Crystal record: Ag2AlO4 (I41/a)

Ag2AlO4 was derived from Cu2InO4 (I41/a; itself a constructed crystal) by replacing Cu by Ag, then replacing In by Al.

How was it computed?
VASP relaxed the cell in r2SCAN, with PBE PAW potentials (O, Al, Ag), a 520 eV cutoff, Gaussian smearing of 0.1 eV. A copy was also relaxed with PBEsol (VASP) and the machine-learned potential MACE-MPA-0.

Computing times, on virtual CPUs of a shared Intel Xeon server
Method | k-points | One run
r2SCAN (VASP) | 7×7×7 | 3 min on 4 CPUs
PBEsol (VASP) | 7×7×7 | 2.2 min on 2 CPUs
rMS-RPBEl (VASP) | 7×7×7 | 2.8 min on 6 CPUs
MACE-MPA-0 | n/a | under 1 s on 1 CPU
One run is the wall time to compute the 14-atom cell from scratch, at fixed geometry with those k-points, plus any analysis of its bands, orbitals and charges, which differs between methods.

A machine-learned potential finds that this structure, once disturbed, distorts and gains at least 61 meV per atom. The density of states is a broadened average over interpolated bands, and can be 20% or more from the value at the Fermi level itself. A review of the runs doubts the density of states, as the average over energy may be far from the value at the Fermi level itself, and can even change the other way.

What does the calculation predict?
Property | Method and value
Formation energy (eV/atom) | r2SCAN gives −1.037, PBEsol gives −0.979, MACE-MPA-0 gives −1.002
Volume per atom (Å³) | r2SCAN gives 11.15, PBEsol gives 10.90, MACE-MPA-0 gives 11.39
Density of states within 0.4 eV of E_F (states/eV per atom) | r2SCAN gives 0.51, PBEsol gives 0.49

It has no band gap in r2SCAN, and the states at the Fermi level are mainly O p and Ag d. The hybrid HSE06 in the program VASP has no result, as it failed a test of convergence.

What is known of its stability?
At 0 K, MACE-MPA-0 finds it unstable, with imaginary vibration at the zone centre (down to 174i cm⁻¹).

Where are the atoms?
The crystal is tetragonal (I41/a). Its primitive cell in fractional coordinates:
a, b, c = 6.521, 6.521, 6.521 Å; α, β, γ = 130.63°, 130.63°, 72.4°
O 0.298 0.1711 0.5448
O 0.452 0.0789 0.9552
O 0.9211 0.8763 0.3731
O 0.8289 0.3737 0.1269
O 0.6263 0.7532 0.4552
O 0.1237 0.4968 0.0448
O 0.5032 0.548 0.6269
O 0.2468 0.702 0.8731
Ag 0.375 0.125 0.25
Ag 0.875 0.125 0.25
Ag 0.875 0.125 0.75
Ag 0.875 0.625 0.75
Al 0.25 0.75 0.5
Al 0.5 0.5 0